Relaxed structures from a DFT study of the etch step (*O)3Si(OH) + H3PO4(g) → (*O)2Si(OH)(OPO(OH)2) + *OH (H3PO4 breaking the Si-O back bond) on α-cristobalite SiO2(101) with 4.9 single silanols per nm²

They can include metastable forms, forms that only their symmetry keeps from distorting, and reference structures, such as a clean host or a free molecule. Many lattices were held, and may come from another functional. Learned potentials proposed many of the starting structures, and made any amorphous part.

A slab (19 H, 68 O, 1 P and 32 Si atoms), relaxed in r2SCAN+rVV10 with the first 40 atoms held:
120
Lattice="12.8567 0 0 -2.0524 12.6918 0 0 0 27.5" pbc="T T F"
H 7.08 2.814 6
H 3.353 5.987 6
H -0.375 9.16 6
H 8.755 12.333 6
H 1.73 0.184 6.474
H 10.859 3.357 6.474
H 7.132 6.53 6.474
H 3.405 9.703 6.474
O 5.86 1.102 7.332
O 2.133 4.275 7.332
O 11.262 7.448 7.332
O 7.535 10.621 7.332
Si 6.589 2.542 7.355
Si 2.862 5.715 7.355
Si -0.866 8.888 7.355
Si 8.264 12.061 7.355
Si 2.254 0.295 7.843
O 9.267 0.518 7.773
Si 11.383 3.467 7.843
O 5.539 3.691 7.773
Si 7.656 6.64 7.843
O 1.812 6.864 7.773
Si 3.929 9.813 7.843
O 10.941 10.037 7.773
O 0 2.816 7.898
O 9.129 5.989 7.898
O 5.402 9.162 7.898
O 1.675 12.335 7.898
Si 5.232 0.017 8.345
O 2.383 1.84 8.29
Si 1.505 3.19 8.345
O 11.512 5.013 8.29
Si 10.634 6.363 8.345
O 7.785 8.186 8.29
Si 6.907 9.536 8.345
O 4.058 11.358 8.29
O 7.806 2.577 8.414
O 4.078 5.75 8.414
O 0.351 8.923 8.414
O 9.481 12.096 8.414
Si 5.374 4.895 8.843
Si 9.105 1.719 8.855
O 10.408 2.674 8.868
O 6.683 5.841 8.869
Si 1.653 8.066 8.851
O 2.954 9.023 8.863
Si 10.779 11.237 8.856
O -0.774 12.192 8.865
O 5.249 0.655 9.827
O 1.518 3.83 9.824
O 10.667 6.977 9.837
O 6.971 10.184 9.817
O 5.132 4.325 10.338
O 1.483 7.484 10.346
O 8.905 1.164 10.367
O 10.573 10.664 10.352
O 5.496 8.536 11.216
Si 4.59 0.436 11.283
O 0.058 2.182 11.258
Si 0.856 3.595 11.274
O 9.204 5.364 11.308
Si 10.032 6.759 11.301
Si 6.302 9.941 11.255
O 1.709 11.74 11.279
O 3.64 1.694 11.624
O -0.147 4.811 11.619
O 9.022 7.981 11.613
O 5.307 11.174 11.564
Si 5.665 4.555 11.84
Si 9.386 1.377 11.898
Si 1.964 7.735 11.874
Si 11.068 10.873 11.884
O 7.112 3.869 12.026
O 10.849 0.756 12.144
O 3.44 7.121 12.128
O -0.323 10.241 12.095
O 5.824 6.113 12.225
O 2.088 9.309 12.208
O -1.676 12.443 12.249
O 9.48 2.932 12.323
O 5.765 0.399 12.392
Si 12.405 1.128 12.386
O 2.028 3.608 12.387
Si 8.631 4.307 12.384
O 11.186 6.764 12.429
Si 4.987 7.495 12.356
O 7.443 9.948 12.397
Si 1.208 10.655 12.386
Si 5.03 12.235 12.749
Si 3.354 2.786 12.787
Si -0.321 5.931 12.789
O 0.914 6.973 12.828
Si 8.77 9.094 12.764
O 8.311 0.624 12.881
O 4.63 3.826 12.871
O 10.025 10.106 12.856
O 8.756 5.024 13.837
O 5.236 8.177 13.817
O -0.253 1.799 13.855
O 1.333 11.262 13.879
H 0.635 1.757 14.238
O 3.072 2.14 14.231
O -0.438 5.24 14.243
H 6.143 8.125 14.155
O 8.406 8.369 14.176
H 5.006 10.534 14.206
H 2.197 11.514 14.225
O 4.791 11.475 14.159
H 7.895 1.716 14.336
H -0.615 4.294 14.284
H 8.84 7.529 14.369
H 5.302 3.988 14.533
H 8.52 4.463 14.587
H 3.847 1.743 14.695
O 7.791 2.389 15.042
O 5.443 1.401 15.234
O 5.838 3.949 15.355
P 6.332 2.496 15.659
O 6.594 2.647 17.203
H 6.944 1.843 17.605

A slab (19 H, 68 O, 1 P and 32 Si atoms), relaxed in r2SCAN+rVV10 with the first 40 atoms held:
120
Lattice="12.8567 0 0 -2.0524 12.6918 0 0 0 27.5" pbc="T T F"
H 7.08 2.814 6
H 3.353 5.987 6
H -0.375 9.16 6
H 8.755 12.333 6
H 1.73 0.184 6.474
H 10.859 3.357 6.474
H 7.132 6.53 6.474
H 3.405 9.703 6.474
O 5.86 1.102 7.332
O 2.133 4.275 7.332
O 11.262 7.448 7.332
O 7.535 10.621 7.332
Si 6.589 2.542 7.355
Si 2.862 5.715 7.355
Si -0.866 8.888 7.355
Si 8.264 12.061 7.355
Si 2.254 0.295 7.843
O 9.267 0.518 7.773
Si 11.383 3.467 7.843
O 5.539 3.691 7.773
Si 7.656 6.64 7.843
O 1.812 6.864 7.773
Si 3.929 9.813 7.843
O 10.941 10.037 7.773
O 0 2.816 7.898
O 9.129 5.989 7.898
O 5.402 9.162 7.898
O 1.675 12.335 7.898
Si 5.232 0.017 8.345
O 2.383 1.84 8.29
Si 1.505 3.19 8.345
O 11.512 5.013 8.29
Si 10.634 6.363 8.345
O 7.785 8.186 8.29
Si 6.907 9.536 8.345
O 4.058 11.358 8.29
O 7.806 2.577 8.414
O 4.078 5.75 8.414
O 0.351 8.923 8.414
O 9.481 12.096 8.414
Si 9.103 1.714 8.838
Si 1.647 8.06 8.846
O 10.399 2.681 8.859
Si 5.378 4.891 8.851
O 6.68 5.85 8.868
O 2.953 9.018 8.869
Si 10.771 11.236 8.851
O -0.776 12.189 8.867
O 1.557 3.907 9.787
O 10.717 7.02 9.814
O 6.895 10.199 9.838
O 5.27 0.599 9.859
O 8.928 1.079 10.309
O 1.459 7.424 10.32
O 10.52 10.641 10.331
O 5.229 4.3 10.357
O 1.707 11.626 11.22
Si 4.6 0.31 11.3
O 11.371 0.853 11.296
Si 1.187 3.653 11.329
O 9.384 5.361 11.314
Si 10.181 6.757 11.306
O 5.681 8.459 11.304
Si 6.41 9.912 11.352
O 0.773 2.109 11.465
Si 9.855 1.316 11.614
O 3.696 1.587 11.688
O 9.163 7.935 11.703
Si 5.904 4.439 11.823
O 0.032 4.678 11.787
Si 2.067 7.625 11.805
O -0.269 9.996 11.813
Si -1.687 10.763 11.807
O 7.381 3.806 11.898
O 3.558 7.007 11.901
O 5.432 11.064 11.937
O 9.856 2.889 11.986
O 2.18 9.197 12.149
Si -0.155 1.015 12.191
O 2.504 3.891 12.244
O -1.412 12.302 12.209
Si 8.922 4.161 12.277
O 5.945 5.993 12.28
Si 5.069 7.353 12.313
Si 1.199 10.484 12.266
O 11.391 6.753 12.368
O 7.626 9.908 12.401
O 5.706 0.164 12.483
O 9.306 0.436 12.837
Si 3.57 2.797 12.755
Si -0.177 5.897 12.846
Si 8.925 9.07 12.825
O 5.027 3.544 12.879
O 1.125 6.852 12.861
O 10.195 10.062 12.89
Si 4.614 11.742 13.147
H 9.253 0.954 13.663
O 12.288 1.494 13.687
O 9.093 4.625 13.829
O 5.057 7.997 13.823
O 1.151 11.053 13.781
H 4.115 9.658 13.882
O 3.835 10.586 13.979
O 3.075 2.281 14.206
H 5.865 2.557 14.175
H 1.989 10.896 14.245
H 0.144 1.656 14.313
H 5.909 8.056 14.274
O 8.563 8.417 14.27
H 8.913 3.88 14.435
O -0.405 5.352 14.352
O 5.304 12.562 14.409
H 11.615 4.894 14.497
H 9.127 7.71 14.596
H 3.637 1.658 14.678
O 8.476 2.076 14.846
O 5.91 1.908 14.912
P 7.299 1.236 15.156
O 7.129 0.857 16.675
H 7.882 0.372 17.031

A slab (19 H, 68 O, 1 P and 32 Si atoms), relaxed in r2SCAN+rVV10 with the first 40 atoms held:
120
Lattice="12.8567 0 0 -2.0524 12.6918 0 0 0 27.5" pbc="T T F"
H 7.08 2.814 6
H 3.353 5.987 6
H -0.375 9.16 6
H 8.755 12.333 6
H 1.73 0.184 6.474
H 10.859 3.357 6.474
H 7.132 6.53 6.474
H 3.405 9.703 6.474
O 5.86 1.102 7.332
O 2.133 4.275 7.332
O 11.262 7.448 7.332
O 7.535 10.621 7.332
Si 6.589 2.542 7.355
Si 2.862 5.715 7.355
Si -0.866 8.888 7.355
Si 8.264 12.061 7.355
Si 2.254 0.295 7.843
O 9.267 0.518 7.773
Si 11.383 3.467 7.843
O 5.539 3.691 7.773
Si 7.656 6.64 7.843
O 1.812 6.864 7.773
Si 3.929 9.813 7.843
O 10.941 10.037 7.773
O 0 2.816 7.898
O 9.129 5.989 7.898
O 5.402 9.162 7.898
O 1.675 12.335 7.898
Si 5.232 0.017 8.345
O 2.383 1.84 8.29
Si 1.505 3.19 8.345
O 11.512 5.013 8.29
Si 10.634 6.363 8.345
O 7.785 8.186 8.29
Si 6.907 9.536 8.345
O 4.058 11.358 8.29
O 7.806 2.577 8.414
O 4.078 5.75 8.414
O 0.351 8.923 8.414
O 9.481 12.096 8.414
Si 1.654 8.068 8.848
Si 9.106 1.721 8.86
O 10.412 2.673 8.866
Si 5.373 4.891 8.852
O 6.682 5.841 8.867
O 2.954 9.025 8.864
Si 10.779 11.234 8.851
O -0.778 12.195 8.867
O 5.265 0.665 9.82
O 1.489 3.822 9.834
O 10.674 6.984 9.832
O 6.939 10.182 9.821
O 5.122 4.323 10.343
O 1.483 7.494 10.346
O 10.586 10.619 10.334
O 8.924 1.18 10.375
O 9.217 5.308 11.239
O 5.523 8.482 11.226
O 1.709 11.708 11.198
Si 4.576 0.415 11.25
O 0.06 2.202 11.329
Si 0.856 3.618 11.302
Si 9.997 6.727 11.271
Si 6.28 9.915 11.264
O 3.568 1.63 11.582
O 8.968 7.937 11.575
O 5.244 11.107 11.602
O -0.136 4.835 11.671
Si 9.364 1.365 11.927
Si 5.65 4.499 11.864
Si 1.978 7.741 11.868
Si 11.064 10.827 11.867
O 7.121 3.857 11.991
O 3.438 7.111 12.129
O -0.311 10.242 12.119
O 10.839 0.751 12.182
O 2.107 9.312 12.219
O -1.691 12.406 12.194
O 5.793 6.057 12.27
Si 1.228 10.66 12.345
O 5.726 0.399 12.388
Si 12.398 1.085 12.378
O 9.474 2.916 12.373
O 2.046 3.631 12.395
Si 8.628 4.299 12.374
O 11.142 6.77 12.416
Si 4.992 7.455 12.372
O 7.442 9.94 12.39
Si 3.344 2.737 12.745
Si 8.749 9.046 12.738
Si 4.996 12.229 12.747
O 8.312 0.543 12.842
O 4.632 3.709 12.849
Si -0.343 5.994 12.795
O 0.912 7.004 12.825
O 10.025 10.043 12.829
O 8.71 5.087 13.784
O 5.227 8.152 13.828
O 1.447 11.356 13.805
O -0.211 1.631 13.908
O 2.954 1.99 14.142
O 8.405 8.289 14.138
H 0.71 1.776 14.18
H 8.672 7.36 14.204
H 6.137 8.113 14.163
H 2.349 11.303 14.154
O 4.64 11.5 14.159
H 3.318 1.108 14.292
O -0.472 5.384 14.29
H 4.995 10.613 14.301
H 9.209 4.698 14.54
H 11.486 5.19 14.646
H 11.56 1.651 15.157
H 0.051 4.289 15.632
O 10.371 4.373 15.688
O 10.962 1.861 15.923
O -0.158 3.637 16.339
P 11.158 3.325 16.396
O 10.775 3.192 17.915
H 10.515 4.036 18.302

A slab (19 H, 68 O, 1 P and 32 Si atoms), relaxed in r2SCAN+rVV10 with the first 40 atoms held:
120
Lattice="12.8567 0 0 -2.0524 12.6918 0 0 0 27.5" pbc="T T F"
H 7.08 2.814 6
H 3.353 5.987 6
H -0.375 9.16 6
H 8.755 12.333 6
H 1.73 0.184 6.474
H 10.859 3.357 6.474
H 7.132 6.53 6.474
H 3.405 9.703 6.474
O 5.86 1.102 7.332
O 2.133 4.275 7.332
O 11.262 7.448 7.332
O 7.535 10.621 7.332
Si 6.589 2.542 7.355
Si 2.862 5.715 7.355
Si -0.866 8.888 7.355
Si 8.264 12.061 7.355
Si 2.254 0.295 7.843
O 9.267 0.518 7.773
Si 11.383 3.467 7.843
O 5.539 3.691 7.773
Si 7.656 6.64 7.843
O 1.812 6.864 7.773
Si 3.929 9.813 7.843
O 10.941 10.037 7.773
O 0 2.816 7.898
O 9.129 5.989 7.898
O 5.402 9.162 7.898
O 1.675 12.335 7.898
Si 5.232 0.017 8.345
O 2.383 1.84 8.29
Si 1.505 3.19 8.345
O 11.512 5.013 8.29
Si 10.634 6.363 8.345
O 7.785 8.186 8.29
Si 6.907 9.536 8.345
O 4.058 11.358 8.29
O 7.806 2.577 8.414
O 4.078 5.75 8.414
O 0.351 8.923 8.414
O 9.481 12.096 8.414
Si 9.106 1.722 8.853
O 10.411 2.672 8.869
Si 5.372 4.891 8.853
O 6.681 5.84 8.867
Si 1.653 8.066 8.852
O 2.953 9.026 8.863
Si 10.779 11.234 8.851
O -0.777 12.194 8.867
O 5.272 0.663 9.821
O 1.49 3.83 9.827
O 10.681 6.99 9.828
O 6.944 10.177 9.824
O 5.119 4.319 10.341
O 10.578 10.635 10.339
O 8.921 1.168 10.369
O 1.484 7.501 10.352
O 9.213 5.333 11.237
O 5.514 8.494 11.24
O 1.738 11.698 11.211
Si 4.591 0.413 11.256
O 0.072 2.197 11.314
Si 0.854 3.625 11.294
Si 10.014 6.741 11.273
Si 6.294 9.913 11.271
O 3.58 1.622 11.593
O 8.989 7.957 11.57
O 5.279 11.13 11.606
O -0.153 4.826 11.661
Si 9.384 1.392 11.901
Si 5.648 4.498 11.863
Si 1.965 7.73 11.884
Si 11.064 10.836 11.87
O 7.119 3.853 11.982
O 3.433 7.112 12.137
O -0.309 10.25 12.1
O 10.85 0.779 12.19
O 2.098 9.302 12.247
O -1.688 12.413 12.212
O 9.471 2.938 12.345
O 5.79 6.058 12.26
O 5.753 0.407 12.387
Si 12.416 1.1 12.384
O 2.051 3.634 12.378
Si 8.62 4.327 12.363
O 11.151 6.767 12.419
Si 4.987 7.454 12.379
O 7.452 9.939 12.4
Si 1.228 10.655 12.35
Si 3.342 2.74 12.744
Si 8.764 9.047 12.746
Si 5.019 12.241 12.748
Si -0.35 5.964 12.818
O 0.901 6.988 12.831
O 10.032 10.055 12.839
O 8.342 0.575 12.867
O 4.634 3.707 12.851
O 8.738 5.107 13.772
O 5.233 8.142 13.837
O 1.42 11.366 13.808
O -0.178 1.667 13.905
O 2.935 1.991 14.136
O 8.42 8.284 14.14
H 0.752 1.812 14.157
H 8.725 7.368 14.222
H 6.14 8.081 14.175
H 2.296 11.269 14.207
O 4.72 11.538 14.183
H 3.291 1.105 14.281
O -0.426 5.347 14.298
H 5.059 10.645 14.321
H 9.016 0.854 14.585
H 8.595 4.523 14.568
H 11.711 4.764 14.575
H 11.614 2.464 14.822
O 10.976 3.085 15.273
O 9.577 0.985 15.376
O 8.476 3.296 15.634
P 9.673 2.471 15.882
O 10.045 2.315 17.407
H 9.264 2.242 17.969

A slab (19 H, 68 O, 1 P and 32 Si atoms), relaxed in r2SCAN+rVV10 with the first 40 atoms held:
120
Lattice="12.8567 0 0 -2.0524 12.6918 0 0 0 27.5" pbc="T T F"
H 7.08 2.814 6
H 3.353 5.987 6
H -0.375 9.16 6
H 8.755 12.333 6
H 1.73 0.184 6.474
H 10.859 3.357 6.474
H 7.132 6.53 6.474
H 3.405 9.703 6.474
O 5.86 1.102 7.332
O 2.133 4.275 7.332
O 11.262 7.448 7.332
O 7.535 10.621 7.332
Si 6.589 2.542 7.355
Si 2.862 5.715 7.355
Si -0.866 8.888 7.355
Si 8.264 12.061 7.355
Si 2.254 0.295 7.843
O 9.267 0.518 7.773
Si 11.383 3.467 7.843
O 5.539 3.691 7.773
Si 7.656 6.64 7.843
O 1.812 6.864 7.773
Si 3.929 9.813 7.843
O 10.941 10.037 7.773
O 0 2.816 7.898
O 9.129 5.989 7.898
O 5.402 9.162 7.898
O 1.675 12.335 7.898
Si 5.232 0.017 8.345
O 2.383 1.84 8.29
Si 1.505 3.19 8.345
O 11.512 5.013 8.29
Si 10.634 6.363 8.345
O 7.785 8.186 8.29
Si 6.907 9.536 8.345
O 4.058 11.358 8.29
O 7.806 2.577 8.414
O 4.078 5.75 8.414
O 0.351 8.923 8.414
O 9.481 12.096 8.414
Si 9.105 1.722 8.853
O 10.411 2.672 8.869
Si 5.372 4.891 8.853
O 6.681 5.841 8.867
Si 1.653 8.066 8.852
O 2.953 9.025 8.863
Si 10.779 11.234 8.851
O -0.777 12.194 8.867
O 5.271 0.663 9.822
O 1.491 3.831 9.827
O 10.682 6.99 9.828
O 6.946 10.177 9.824
O 5.122 4.32 10.342
O 10.578 10.636 10.339
O 8.917 1.168 10.369
O 1.481 7.501 10.352
O 9.218 5.329 11.234
O 5.516 8.493 11.238
O 1.743 11.696 11.214
Si 4.593 0.411 11.258
O 0.075 2.194 11.308
Si 0.855 3.623 11.293
Si 10.016 6.739 11.273
Si 6.296 9.911 11.271
O 3.582 1.619 11.598
O 8.99 7.954 11.572
O 5.281 11.128 11.605
O -0.155 4.821 11.661
Si 9.384 1.39 11.9
Si 5.651 4.498 11.864
Si 1.965 7.726 11.883
Si 11.065 10.836 11.87
O 7.123 3.853 11.984
O 3.435 7.108 12.13
O -0.308 10.249 12.099
O 10.851 0.775 12.181
O 2.098 9.298 12.249
O -1.687 12.412 12.216
O 9.475 2.935 12.346
O 5.793 6.058 12.262
O 5.758 0.407 12.388
Si 12.415 1.099 12.379
O 2.051 3.632 12.377
Si 8.625 4.325 12.363
O 11.154 6.765 12.418
Si 4.987 7.453 12.376
O 7.454 9.936 12.4
Si 1.23 10.652 12.352
Si 3.344 2.741 12.746
Si 8.766 9.045 12.747
Si 5.022 12.238 12.749
Si -0.35 5.96 12.818
O 0.904 6.98 12.831
O 10.033 10.054 12.839
O 8.346 0.57 12.869
O 4.635 3.708 12.85
O 8.75 5.107 13.77
O 5.226 8.145 13.834
O 1.419 11.36 13.811
O -0.186 1.674 13.899
H 0.743 1.833 14.144
O 2.933 1.999 14.14
O 8.426 8.285 14.143
H 8.728 7.368 14.227
H 6.128 8.074 14.183
H 2.293 11.263 14.213
O 4.723 11.532 14.182
H 3.299 1.119 14.298
O -0.426 5.341 14.298
H 5.054 10.634 14.315
H 9.043 0.828 14.578
H 8.611 4.518 14.565
H 11.703 4.771 14.581
H 11.602 2.473 14.819
O 10.997 3.077 15.334
O 9.618 0.977 15.355
O 8.484 3.29 15.608
P 9.66 2.457 15.89
O 9.856 2.298 17.444
H 10.615 1.761 17.7

A slab (19 H, 68 O, 1 P and 32 Si atoms), relaxed in r2SCAN+rVV10 with the first 40 atoms held:
120
Lattice="12.8567 0 0 -2.0524 12.6918 0 0 0 27.5" pbc="T T F"
H 7.08 2.814 6
H 3.353 5.987 6
H -0.375 9.16 6
H 8.755 12.333 6
H 1.73 0.184 6.474
H 10.859 3.357 6.474
H 7.132 6.53 6.474
H 3.405 9.703 6.474
O 5.86 1.102 7.332
O 2.133 4.275 7.332
O 11.262 7.448 7.332
O 7.535 10.621 7.332
Si 6.589 2.542 7.355
Si 2.862 5.715 7.355
Si -0.866 8.888 7.355
Si 8.264 12.061 7.355
Si 2.254 0.295 7.843
O 9.267 0.518 7.773
Si 11.383 3.467 7.843
O 5.539 3.691 7.773
Si 7.656 6.64 7.843
O 1.812 6.864 7.773
Si 3.929 9.813 7.843
O 10.941 10.037 7.773
O 0 2.816 7.898
O 9.129 5.989 7.898
O 5.402 9.162 7.898
O 1.675 12.335 7.898
Si 5.232 0.017 8.345
O 2.383 1.84 8.29
Si 1.505 3.19 8.345
O 11.512 5.013 8.29
Si 10.634 6.363 8.345
O 7.785 8.186 8.29
Si 6.907 9.536 8.345
O 4.058 11.358 8.29
O 7.806 2.577 8.414
O 4.078 5.75 8.414
O 0.351 8.923 8.414
O 9.481 12.096 8.414
Si 9.109 1.722 8.851
O 10.409 2.679 8.867
Si 5.37 4.891 8.852
O 6.683 5.837 8.871
Si 1.652 8.066 8.855
O 2.956 9.022 8.864
Si 10.778 11.237 8.855
O -0.773 12.191 8.865
O 5.248 0.636 9.84
O 1.519 3.877 9.795
O 10.665 6.963 9.845
O 6.963 10.176 9.82
O 10.562 10.666 10.349
O 8.935 1.157 10.355
O 5.116 4.324 10.352
O 1.476 7.502 10.357
O 0.2 2.147 11.241
O 5.581 8.425 11.203
Si 4.634 0.385 11.312
Si 0.904 3.606 11.253
O 9.237 5.334 11.342
Si 10.051 6.736 11.317
Si 6.314 9.868 11.256
O 1.789 11.673 11.33
O -0.155 4.759 11.634
O 9.04 7.953 11.643
O 5.247 11.036 11.592
O 3.636 1.596 11.69
Si 9.454 1.339 11.88
Si 5.677 4.484 11.858
Si 1.971 7.706 11.89
Si 11.097 10.85 11.87
O 7.141 3.822 11.965
O -0.302 10.184 12.026
O 10.944 0.77 12.082
O 3.455 7.094 12.093
O 9.508 2.889 12.334
O 2.133 3.698 12.297
O 5.804 6.029 12.306
O 2.086 9.261 12.303
O -1.609 12.412 12.256
O 5.842 0.369 12.4
Si 12.495 1.114 12.367
Si 8.645 4.251 12.381
O 11.214 6.746 12.437
Si 5.001 7.434 12.357
O 7.463 9.927 12.388
Si 1.206 10.616 12.422
Si 5.116 12.191 12.712
O 8.436 0.488 12.807
Si 3.345 2.76 12.78
Si -0.312 5.886 12.8
O 0.944 6.902 12.835
Si 8.793 9.087 12.772
O 4.717 3.659 12.899
O 10.053 10.094 12.853
O -0.172 1.807 13.828
O 5.215 8.172 13.8
O 8.706 4.945 13.852
O 1.216 11.217 13.913
H 6.122 8.16 14.142
H 0.74 1.836 14.165
O 2.865 2.181 14.204
O -0.454 5.188 14.249
O 8.424 8.393 14.199
H 4.859 10.504 14.19
O 4.984 11.464 14.179
H 5.76 2.873 14.265
H -0.577 4.232 14.274
H 1.865 11.831 14.29
H 8.9 7.59 14.437
H 8.454 4.395 14.601
H 3.455 1.539 14.677
O 6.395 2.489 14.905
O 4.646 0.639 15.309
H 5.076 12.414 15.542
P 5.82 1.371 15.849
O 7.03 0.461 16.2
O 5.525 2.173 17.173
H 5.012 1.666 17.814

A slab (19 H, 68 O, 1 P and 32 Si atoms), relaxed in r2SCAN+rVV10 with the first 40 atoms held:
120
Lattice="12.8567 0 0 -2.0524 12.6918 0 0 0 27.5" pbc="T T F"
H 7.08 2.814 6
H 3.353 5.987 6
H -0.375 9.16 6
H 8.755 12.333 6
H 1.73 0.184 6.474
H 10.859 3.357 6.474
H 7.132 6.53 6.474
H 3.405 9.703 6.474
O 5.86 1.102 7.332
O 2.133 4.275 7.332
O 11.262 7.448 7.332
O 7.535 10.621 7.332
Si 6.589 2.542 7.355
Si 2.862 5.715 7.355
Si -0.866 8.888 7.355
Si 8.264 12.061 7.355
Si 2.254 0.295 7.843
O 9.267 0.518 7.773
Si 11.383 3.467 7.843
O 5.539 3.691 7.773
Si 7.656 6.64 7.843
O 1.812 6.864 7.773
Si 3.929 9.813 7.843
O 10.941 10.037 7.773
O 0 2.816 7.898
O 9.129 5.989 7.898
O 5.402 9.162 7.898
O 1.675 12.335 7.898
Si 5.232 0.017 8.345
O 2.383 1.84 8.29
Si 1.505 3.19 8.345
O 11.512 5.013 8.29
Si 10.634 6.363 8.345
O 7.785 8.186 8.29
Si 6.907 9.536 8.345
O 4.058 11.358 8.29
O 7.806 2.577 8.414
O 4.078 5.75 8.414
O 0.351 8.923 8.414
O 9.481 12.096 8.414
Si 9.105 1.717 8.847
Si 10.782 11.241 8.847
O 10.404 2.679 8.865
Si 5.377 4.892 8.852
O 6.686 5.839 8.866
Si 1.652 8.068 8.857
O 2.957 9.018 8.866
O -0.771 12.194 8.866
O 5.279 0.677 9.814
O 1.527 3.834 9.822
O 10.638 6.967 9.844
O 6.898 10.169 9.829
O 8.927 1.11 10.332
O 5.163 4.311 10.346
O 10.599 10.67 10.347
O 1.443 7.535 10.368
O 0 2.201 11.211
O 5.733 8.276 11.24
Si 4.594 0.486 11.25
Si 0.832 3.592 11.252
Si 10.005 6.804 11.316
Si 6.276 9.812 11.275
O 1.9 11.697 11.324
O 9.162 5.419 11.397
O 3.428 1.596 11.461
O -0.157 4.824 11.579
O 9.043 8.052 11.635
O 5.066 10.828 11.614
Si 9.415 1.345 11.85
Si 5.632 4.424 11.89
Si 1.974 7.706 11.893
Si -1.731 10.916 11.858
O 3.456 7.089 12.024
O 10.868 0.71 12.138
O 7.12 3.798 12.065
O -0.252 10.311 12.065
O 9.564 2.931 12.153
O -1.61 12.489 12.214
O 5.696 0.801 12.39
Si 12.408 1.136 12.353
O 1.968 3.555 12.404
Si 8.642 4.235 12.36
O 5.754 5.943 12.399
O 11.192 6.815 12.419
Si 5.005 7.375 12.378
O 2.075 9.254 12.354
O 7.45 9.978 12.386
Si 1.29 10.657 12.41
H 4.843 10.856 12.561
Si 3.279 2.644 12.698
O 8.352 0.63 12.828
O 4.588 3.594 12.802
Si -0.351 5.927 12.751
O 0.945 6.89 12.846
Si 8.8 9.19 12.768
O 10.085 10.173 12.848
Si 6.878 0.587 13.451
O -0.218 1.806 13.824
O 5.086 8.116 13.817
O 8.721 4.697 13.939
O 1.526 11.301 13.895
H 1.186 12.198 14.041
O 3.027 1.797 14.057
H 0.684 1.735 14.169
O -0.709 5.189 14.16
H 5.953 8.241 14.22
O 8.497 8.531 14.225
O 4.61 11.854 14.203
H -0.309 4.325 14.314
H 9.61 4.871 14.278
H 3.695 11.604 14.409
O 6.878 1.848 14.5
H 9.232 8.178 14.73
H 3.647 2.006 14.82
H 7.376 4.26 14.988
O 6.595 4.055 15.555
P 6.199 2.553 15.721
O 4.762 2.314 15.877
O 6.938 1.999 17.003
H 7.876 2.217 17.049

A slab (19 H, 68 O, 1 P and 32 Si atoms), relaxed in r2SCAN+rVV10 with the first 40 atoms held:
120
Lattice="12.8567 0 0 -2.0524 12.6918 0 0 0 27.5" pbc="T T F"
H 7.08 2.814 6
H 3.353 5.987 6
H -0.375 9.16 6
H 8.755 12.333 6
H 1.73 0.184 6.474
H 10.859 3.357 6.474
H 7.132 6.53 6.474
H 3.405 9.703 6.474
O 5.86 1.102 7.332
O 2.133 4.275 7.332
O 11.262 7.448 7.332
O 7.535 10.621 7.332
Si 6.589 2.542 7.355
Si 2.862 5.715 7.355
Si -0.866 8.888 7.355
Si 8.264 12.061 7.355
Si 2.254 0.295 7.843
O 9.267 0.518 7.773
Si 11.383 3.467 7.843
O 5.539 3.691 7.773
Si 7.656 6.64 7.843
O 1.812 6.864 7.773
Si 3.929 9.813 7.843
O 10.941 10.037 7.773
O 0 2.816 7.898
O 9.129 5.989 7.898
O 5.402 9.162 7.898
O 1.675 12.335 7.898
Si 5.232 0.017 8.345
O 2.383 1.84 8.29
Si 1.505 3.19 8.345
O 11.512 5.013 8.29
Si 10.634 6.363 8.345
O 7.785 8.186 8.29
Si 6.907 9.536 8.345
O 4.058 11.358 8.29
O 7.806 2.577 8.414
O 4.078 5.75 8.414
O 0.351 8.923 8.414
O 9.481 12.096 8.414
Si 9.105 1.717 8.846
Si 10.782 11.24 8.849
O 10.404 2.676 8.868
Si 5.376 4.893 8.85
O 6.683 5.843 8.865
Si 1.65 8.066 8.858
O 2.954 9.021 8.863
O -0.772 12.194 8.863
O 5.299 0.639 9.837
O 1.519 3.85 9.816
O 10.622 6.999 9.831
O 6.955 10.154 9.827
O 8.908 1.09 10.329
O 5.168 4.304 10.337
O 10.596 10.674 10.349
O 1.445 7.52 10.365
H 5.28 11.902 10.888
O -0.015 2.246 11.215
Si 0.818 3.637 11.247
Si 4.577 0.521 11.277
Si 9.951 6.864 11.29
O 5.496 8.512 11.328
Si 6.224 9.952 11.258
O 1.793 11.773 11.348
O 9.101 5.485 11.353
O 5.101 11.113 11.414
O 3.485 1.705 11.452
O -0.174 4.875 11.556
O 8.993 8.122 11.599
Si 9.395 1.396 11.849
Si 5.622 4.52 11.876
Si 1.925 7.731 11.903
Si -1.768 10.943 11.869
O 10.848 0.773 12.149
O 9.534 2.993 12.073
O 7.096 3.887 12.106
O 3.387 7.092 12.118
O -0.301 10.328 12.118
O -1.642 12.522 12.194
Si 8.631 4.301 12.342
O 5.759 6.076 12.256
O 2.043 9.294 12.295
O 5.69 0.755 12.422
Si 12.396 1.178 12.355
O 1.951 3.61 12.399
O 11.124 6.851 12.406
Si 4.929 7.456 12.425
O 7.38 10.057 12.388
Si 1.248 10.688 12.425
Si 3.291 2.74 12.7
Si -0.414 5.968 12.731
Si 8.728 9.245 12.747
O 8.33 0.695 12.824
O 4.563 3.739 12.814
O 0.861 6.954 12.85
O 10.013 10.227 12.843
Si 6.872 0.623 13.506
O -0.218 1.839 13.826
O 8.803 4.754 13.913
O 5.059 8.054 13.919
O 1.527 11.271 13.92
O 3.056 1.885 14.053
O -0.797 5.207 14.123
H 1.24 12.176 14.108
H 0.688 1.779 14.164
H 9.715 4.892 14.211
O 8.405 8.558 14.185
H -0.358 4.367 14.304
H 5.936 8.251 14.265
O 6.875 1.985 14.436
H 3.848 11.497 14.361
O 4.651 12.026 14.446
H 9.113 8.111 14.655
H 3.68 2.104 14.814
H 7.453 4.335 15.01
O 6.675 4.147 15.581
P 6.228 2.652 15.695
O 4.782 2.466 15.853
O 6.95 2.03 16.955
H 7.899 2.193 16.996
